Relaxed structures: R-3 ZnTiO3(0001) on P63mc CdSe(0001)B

3 cells of ZnTiO3(0001) on 4 of CdSe(0001)B, with [1-100] along [11-20]; the film is strained by −1.4% and −1.4% in the plane and +1.3% along its normal. The learned potential PET-MAD placed the film on the substrate, for up to three pairs of terminations. DFT then relaxed up to 6 Å on each side of the interface, with the rest of the substrate held and the rest of the film rigid, and the same atoms of each slab alone.

The interface (28 Cd, 72 O, 28 Se, 24 Ti and 24 Zn atoms), relaxed in r2SCAN+rVV10:
176
Lattice="8.6569 0 0 4.3285 7.4971 0 0 0 56" pbc="T T F"
Se 6.492 0.997 7.572
Se 2.164 1.26 7.61
Cd 4.493 2.607 7.58
Cd 8.494 2.604 7.583
Se 4.094 5.141 7.58
Se 8.878 5.14 7.58
Cd 6.485 6.068 7.586
Cd 6.494 1.196 10.203
Cd 4.28 5.027 10.212
Cd 8.703 5.027 10.211
Cd 2.165 1.254 10.285
Se 4.347 2.511 11.116
Se 8.636 2.511 11.115
Se 6.49 6.231 11.116
Se 10.819 6.251 11.181
Cd 4.329 2.499 13.781
Cd 8.657 2.499 13.781
Cd 6.493 6.248 13.781
Cd 10.821 6.248 13.781
Se 2.164 1.25 14.653
Se 6.493 1.25 14.653
Se 4.329 4.998 14.653
Se 8.657 4.998 14.653
Cd 2.164 1.25 17.305
Cd 6.493 1.25 17.305
Cd 4.329 4.998 17.305
Cd 8.657 4.998 17.305
Se 4.329 2.499 18.177
Se 8.657 2.499 18.177
Se 6.493 6.248 18.177
Se 10.821 6.248 18.177
Cd 4.329 2.499 20.83
Cd 8.657 2.499 20.83
Cd 6.493 6.248 20.83
Cd 10.821 6.248 20.83
Se 2.164 1.25 21.702
Se 6.493 1.25 21.702
Se 4.329 4.998 21.702
Se 8.657 4.998 21.702
Cd 2.164 1.25 24.354
Cd 6.493 1.25 24.354
Cd 4.329 4.998 24.354
Cd 8.657 4.998 24.354
Se 4.307 2.47 25.201
Se 6.524 6.244 25.2
Se 10.805 6.277 25.195
Se 8.654 2.498 25.292
Cd 4.067 2.296 27.844
Cd 6.782 6.137 27.844
Cd 10.758 6.563 27.836
Cd 8.636 2.497 27.968
Se 4.321 5 27.97
Se 1.986 1 28.905
Se 6.34 1.51 28.912
Se 8.948 4.986 28.901
Cd 4.287 5.005 30.403
Zn 1.522 0.152 31.247
Zn 5.802 2.334 31.249
Zn 9.881 5.034 31.249
O 4.172 1.596 31.944
O 2.912 4.218 31.936
O 5.665 4.203 31.932
O 4.299 6.596 31.932
O 7.305 6.606 31.944
O 10.057 6.813 31.948
O 7.369 1.636 32.047
O 1.344 1.859 32.043
O 8.492 4.027 32.047
Ti 7.193 0.013 32.823
Ti 2.838 2.513 32.823
Ti 7.172 4.992 32.821
Ti 4.294 0.005 33.214
Ti 8.62 2.509 33.348
Ti 4.29 5.004 33.39
O 5.793 0.684 34.145
O 2.955 0.969 34.142
O 8.455 5.867 34.144
O 8.476 0.835 34.214
O 10.141 3.218 34.214
O 4.146 3.364 34.188
O 7.244 3.468 34.215
O 5.785 5.7 34.186
O 11.6 5.952 34.188
Zn 1.437 0.025 35.047
Zn 5.734 2.471 35.048
Zn 10.031 5.024 35.048
Zn 7.187 0.011 35.767
Zn 2.841 2.514 35.767
Zn 7.174 4.996 35.766
O 1.322 1.547 36.626
O 4.443 1.665 36.625
O 7.109 1.81 36.624
O 5.651 4.046 36.626
O 8.772 4.164 36.625
O 2.78 4.309 36.624
O 9.979 6.546 36.626
O 4.443 6.664 36.625
O 7.109 6.808 36.624
Ti 4.291 0.008 37.46
Ti 8.62 2.507 37.46
Ti 4.291 5.006 37.46
Ti 1.406 0.008 38.011
Ti 5.734 2.507 38.011
Ti 10.063 5.006 38.011
O 2.916 0.704 38.847
O 5.581 0.85 38.847
O 8.704 0.968 38.846
O 7.245 3.203 38.847
O 9.91 3.349 38.847
O 4.375 3.467 38.846
O 11.573 5.702 38.847
O 5.581 5.848 38.847
O 8.704 5.966 38.846
Zn 7.176 0.008 39.718
Zn 2.848 2.507 39.718
Zn 7.176 5.006 39.718
Zn 4.291 0.008 40.423
Zn 8.62 2.507 40.423
Zn 4.291 5.006 40.423
O 7.093 1.547 41.295
O 1.557 1.665 41.294
O 4.223 1.81 41.294
O 2.765 4.046 41.295
O 5.886 4.164 41.294
O 8.552 4.309 41.294
O 7.093 6.546 41.295
O 10.214 6.664 41.294
O 4.223 6.808 41.294
Ti 1.406 0.008 42.129
Ti 5.734 2.507 42.129
Ti 10.063 5.006 42.129
Ti 7.177 0.008 42.68
Ti 2.849 2.507 42.68
Ti 7.177 5.006 42.68
O 8.688 0.704 43.516
O 2.696 0.85 43.516
O 5.818 0.968 43.515
O 4.359 3.203 43.516
O 7.024 3.349 43.516
O 10.146 3.467 43.515
O 8.688 5.702 43.516
O 11.353 5.848 43.516
O 5.818 5.966 43.515
Zn 4.291 0.008 44.395
Zn 8.619 2.507 44.395
Zn 4.291 5.006 44.395
Zn 1.407 0.01 45.072
Zn 5.736 2.509 45.072
Zn 10.064 5.008 45.072
O 4.216 1.565 45.967
O 7.315 1.665 45.965
O 1.35 1.798 45.966
O 8.544 4.064 45.967
O 2.986 4.164 45.965
O 5.679 4.298 45.966
O 4.216 6.563 45.967
O 7.315 6.664 45.965
O 10.007 6.796 45.966
Ti 7.178 0.01 46.848
Ti 2.85 2.51 46.848
Ti 7.178 5.008 46.848
Ti 4.293 0.011 47.327
Ti 8.621 2.51 47.327
Ti 4.293 5.009 47.327
O 5.789 0.673 48.175
O 8.444 0.883 48.179
O 2.971 0.974 48.176
O 10.117 3.172 48.175
O 4.116 3.382 48.179
O 7.299 3.473 48.176
O 5.789 5.671 48.175
O 8.444 5.881 48.179
O 11.628 5.972 48.176
Zn 1.405 0.012 48.441
Zn 5.734 2.511 48.441
Zn 10.062 5.01 48.441

The strained slab of R-3 ZnTiO3(0001) alone (72 O, 24 Ti and 24 Zn atoms), relaxed in r2SCAN+rVV10:
120
Lattice="8.6569 0 0 4.3285 7.4971 0 0 0 30.24" pbc="T T F"
Zn 1.402 0.008 6.742
Zn 5.731 2.507 6.742
Zn 10.059 5.006 6.742
O 4.168 1.544 7.012
O 7.347 1.636 7.012
O 1.35 1.843 7.012
O 8.496 4.043 7.012
O 3.018 4.135 7.012
O 5.678 4.343 7.012
O 4.168 6.542 7.012
O 7.346 6.634 7.012
O 10.007 6.842 7.012
Ti 7.174 0.009 7.86
Ti 2.845 2.507 7.86
Ti 7.174 5.006 7.86
Ti 4.288 0.008 8.336
Ti 8.617 2.507 8.336
Ti 4.288 5.006 8.336
O 5.791 0.719 9.219
O 8.48 0.851 9.219
O 2.922 0.955 9.219
O 10.119 3.218 9.219
O 4.152 3.35 9.219
O 7.25 3.454 9.219
O 5.791 5.717 9.219
O 8.481 5.849 9.219
O 11.579 5.953 9.219
Zn 1.403 0.009 10.123
Zn 5.731 2.507 10.123
Zn 10.06 5.006 10.123
Zn 7.174 0.009 10.796
Zn 2.845 2.508 10.796
Zn 7.174 5.007 10.796
O 1.319 1.548 11.676
O 4.44 1.666 11.675
O 7.106 1.811 11.675
O 5.648 4.047 11.676
O 8.769 4.165 11.675
O 2.778 4.31 11.675
O 9.976 6.546 11.676
O 4.44 6.664 11.675
O 7.106 6.809 11.675
Ti 4.288 0.009 12.51
Ti 8.617 2.508 12.51
Ti 4.288 5.007 12.51
Ti 1.403 0.009 13.061
Ti 5.732 2.508 13.061
Ti 10.06 5.007 13.061
O 2.914 0.705 13.897
O 5.579 0.851 13.897
O 8.701 0.969 13.896
O 7.242 3.204 13.897
O 9.907 3.35 13.897
O 4.372 3.468 13.896
O 11.57 5.703 13.897
O 5.579 5.849 13.897
O 8.701 5.967 13.896
Zn 7.174 0.009 14.768
Zn 2.845 2.508 14.768
Zn 7.174 5.007 14.768
Zn 4.288 0.008 15.473
Zn 8.617 2.507 15.473
Zn 4.288 5.006 15.473
O 7.09 1.548 16.345
O 1.555 1.666 16.344
O 4.22 1.811 16.344
O 2.762 4.047 16.345
O 5.883 4.165 16.344
O 8.549 4.31 16.344
O 7.09 6.546 16.345
O 10.212 6.664 16.344
O 4.22 6.809 16.344
Ti 1.403 0.009 17.18
Ti 5.731 2.508 17.18
Ti 10.06 5.007 17.18
Ti 7.175 0.009 17.731
Ti 2.846 2.508 17.731
Ti 7.175 5.007 17.731
O 8.685 0.705 18.566
O 2.693 0.851 18.566
O 5.815 0.969 18.565
O 4.356 3.204 18.566
O 7.021 3.35 18.566
O 10.144 3.468 18.565
O 8.685 5.703 18.566
O 11.35 5.849 18.566
O 5.815 5.967 18.565
Zn 4.288 0.009 19.445
Zn 8.617 2.508 19.445
Zn 4.288 5.007 19.445
Zn 1.405 0.01 20.122
Zn 5.733 2.509 20.122
Zn 10.061 5.008 20.122
O 4.213 1.566 21.017
O 7.312 1.666 21.015
O 1.347 1.799 21.017
O 8.541 4.065 21.017
O 2.983 4.165 21.015
O 5.676 4.298 21.017
O 4.213 6.564 21.017
O 7.312 6.664 21.015
O 10.004 6.797 21.017
Ti 7.176 0.011 21.898
Ti 2.847 2.51 21.898
Ti 7.176 5.009 21.898
Ti 4.29 0.012 22.377
Ti 8.618 2.511 22.377
Ti 4.29 5.01 22.377
O 5.786 0.674 23.225
O 8.441 0.884 23.229
O 2.968 0.975 23.227
O 10.114 3.173 23.225
O 4.113 3.383 23.229
O 7.297 3.474 23.227
O 5.786 5.672 23.225
O 8.441 5.882 23.229
O 11.625 5.973 23.227
Zn 1.403 0.013 23.491
Zn 5.731 2.512 23.491
Zn 10.059 5.011 23.491

The interface (28 Cd, 72 O, 28 Se, 24 Ti and 24 Zn atoms), relaxed in r2SCAN+rVV10:
176
Lattice="8.6569 0 0 4.3285 7.4971 0 0 0 57.6" pbc="T T F"
Se 6.383 1.331 6.539
Cd 6.482 1.27 8.942
Cd 2.161 1.371 10.434
Cd 4.221 4.948 10.441
Cd 8.777 4.93 10.431
Se 6.501 6.246 10.513
Se 10.818 6.468 10.548
Se 4.492 2.409 10.565
Se 8.476 2.395 10.553
Cd 4.355 2.484 13.245
Cd 8.631 2.483 13.24
Cd 6.494 6.247 13.226
Cd 10.822 6.278 13.237
Se 2.164 1.25 14.074
Se 6.493 1.25 14.074
Se 4.329 4.998 14.074
Se 8.657 4.998 14.074
Cd 2.164 1.25 16.727
Cd 6.493 1.25 16.727
Cd 4.329 4.998 16.727
Cd 8.657 4.998 16.727
Se 4.329 2.499 17.599
Se 8.657 2.499 17.599
Se 6.493 6.248 17.599
Se 10.821 6.248 17.599
Cd 4.329 2.499 20.251
Cd 8.657 2.499 20.251
Cd 6.493 6.248 20.251
Cd 10.821 6.248 20.251
Se 2.164 1.25 21.123
Se 6.493 1.25 21.123
Se 4.329 4.998 21.123
Se 8.657 4.998 21.123
Cd 2.164 1.25 23.776
Cd 6.493 1.25 23.776
Cd 4.329 4.998 23.776
Cd 8.657 4.998 23.776
Se 4.329 2.499 24.647
Se 8.657 2.499 24.647
Se 6.493 6.248 24.647
Se 10.821 6.248 24.647
Cd 4.441 2.427 27.297
Cd 8.652 2.632 27.297
Cd 6.371 6.19 27.297
Cd 10.81 6.252 27.3
Se 2.161 1.255 27.927
Se 4.246 4.902 28.233
Se 8.604 5.116 28.245
Se 6.616 1.236 28.253
Cd 2.169 1.261 30.517
Cd 6.85 1.757 30.892
Cd 4.57 4.46 30.864
Cd 8.057 5.067 30.884
Se 4.418 2.034 31.677
Se 9.041 2.833 31.682
Se 6.021 6.419 31.666
Zn 5.033 1.307 34.148
Zn 9.382 3.737 34.148
Zn 5.105 6.286 34.136
O 3.493 0.311 34.55
O 6.652 0.416 34.498
O 0.683 0.62 34.549
O 2.357 2.9 34.55
O 3.524 5.332 34.5
O 9.345 5.583 34.498
O 7.81 2.815 34.605
O 5.022 3.129 34.603
O 6.688 5.388 34.606
Ti 2.178 1.277 35.415
Ti 10.836 6.276 35.351
Ti 6.506 3.777 35.482
Ti 7.946 1.279 35.87
Ti 3.624 3.779 35.87
Ti 7.949 6.272 35.871
O 10.906 4.735 36.725
O 9.466 6.985 36.726
O 12.133 7.108 36.726
O 9.446 1.975 36.764
O 3.477 2.132 36.764
O 6.59 2.212 36.792
O 5.11 4.487 36.793
O 7.821 4.631 36.793
O 6.597 7.224 36.766
Zn 5.059 6.286 37.649
Zn 5.057 1.268 37.65
Zn 9.404 3.776 37.65
Zn 2.179 1.278 38.343
Zn 10.835 6.276 38.311
Zn 6.507 3.777 38.366
O 0.652 0.318 39.214
O 3.773 0.436 39.213
O 6.439 0.581 39.213
O 4.98 2.817 39.214
O 8.101 2.935 39.213
O 2.11 3.08 39.213
O 9.309 5.316 39.214
O 3.773 5.434 39.213
O 6.439 5.579 39.213
Ti 7.95 1.278 40.049
Ti 3.621 3.777 40.049
Ti 7.95 6.276 40.049
Ti 5.064 1.278 40.6
Ti 9.393 3.777 40.6
Ti 5.064 6.276 40.6
O 6.575 1.974 41.435
O 9.24 2.12 41.435
O 3.705 2.238 41.434
O 10.903 4.473 41.435
O 4.911 4.619 41.435
O 8.034 4.737 41.434
O 6.575 6.972 41.435
O 9.24 7.118 41.435
O 12.362 7.236 41.434
Zn 2.178 1.278 42.306
Zn 6.506 3.777 42.306
Zn 10.835 6.276 42.306
Zn 7.95 1.278 43.011
Zn 3.621 3.777 43.011
Zn 7.95 6.276 43.011
O 6.423 0.318 43.883
O 0.887 0.436 43.882
O 3.553 0.581 43.882
O 2.095 2.817 43.883
O 5.216 2.935 43.882
O 7.882 3.08 43.882
O 6.423 5.316 43.883
O 9.544 5.434 43.882
O 3.553 5.579 43.882
Ti 5.064 1.278 44.718
Ti 9.392 3.777 44.718
Ti 5.064 6.276 44.718
Ti 2.179 1.278 45.269
Ti 6.507 3.777 45.269
Ti 10.836 6.276 45.269
O 3.689 1.974 46.104
O 6.354 2.12 46.104
O 9.476 2.238 46.103
O 8.018 4.473 46.104
O 10.683 4.619 46.104
O 5.148 4.737 46.103
O 12.346 6.972 46.104
O 6.354 7.118 46.104
O 9.476 7.236 46.103
Zn 7.949 1.278 46.984
Zn 3.621 3.777 46.984
Zn 7.949 6.276 46.984
Zn 5.066 1.279 47.66
Zn 9.394 3.779 47.66
Zn 5.066 6.277 47.66
O 3.546 0.336 48.555
O 6.645 0.436 48.553
O 0.68 0.569 48.555
O 7.874 2.835 48.555
O 2.316 2.935 48.553
O 5.009 3.068 48.555
O 3.546 5.334 48.555
O 6.645 5.434 48.553
O 9.337 5.567 48.555
Ti 2.18 1.28 49.436
Ti 6.508 3.779 49.436
Ti 10.837 6.278 49.436
Ti 7.951 1.281 49.915
Ti 3.623 3.78 49.915
Ti 7.951 6.279 49.915
O 9.447 1.943 50.764
O 3.446 2.153 50.767
O 6.629 2.244 50.765
O 5.119 4.442 50.764
O 7.774 4.652 50.767
O 10.958 4.743 50.765
O 9.447 6.941 50.764
O 6.629 7.242 50.765
O 12.102 7.151 50.767
Zn 5.064 1.282 51.029
Zn 9.392 3.781 51.029
Zn 5.064 6.28 51.029
